Relaxed structures from a DFT study of gaseous AlH2(PH3); name: dihydrido(phosphine)aluminium

They can include metastable forms and fragments. An ion may have rearranged or come apart. Learned potentials proposed many of the starting structures.

The neutral form of AlH2(PH3) (1 Al, 5 H and 1 P atoms, doublet), relaxed in ωB97X-D3(BJ):
7
pbc="F F F"
Al -1.608 0.281 0.012
H -2.011 -1.081 0.745
H -1.539 1.652 0.828
P 0.802 -0.131 -0.279
H 1.74 -0.331 0.759
H 1.122 -1.249 -1.067
H 1.493 0.859 -0.998

The cation of AlH2(PH3) (1 Al, 5 H and 1 P atoms, charge +1, singlet), relaxed in ωB97X-D3(BJ):
7
pbc="F F F"
Al -1.261 0.194 0.814
H -1.938 -1.187 1.049
H -1.421 1.704 1.152
P 0.779 -0.12 -0.529
H 1.924 -0.327 0.256
H 0.777 -1.223 -1.394
H 1.14 0.958 -1.348

The anion of AlH2(PH3) (1 Al, 5 H and 1 P atoms, charge -1, singlet), relaxed in ωB97X-D3(BJ):
7
pbc="F F F"
Al -1.739 -0.076 -0.468
H -1.781 -1.353 0.618
H -1.673 1.196 0.634
P 0.739 -0.009 -0.168
H 1.588 -0.019 0.988
H 1.562 -0.907 -0.894
H 1.304 1.167 -0.709
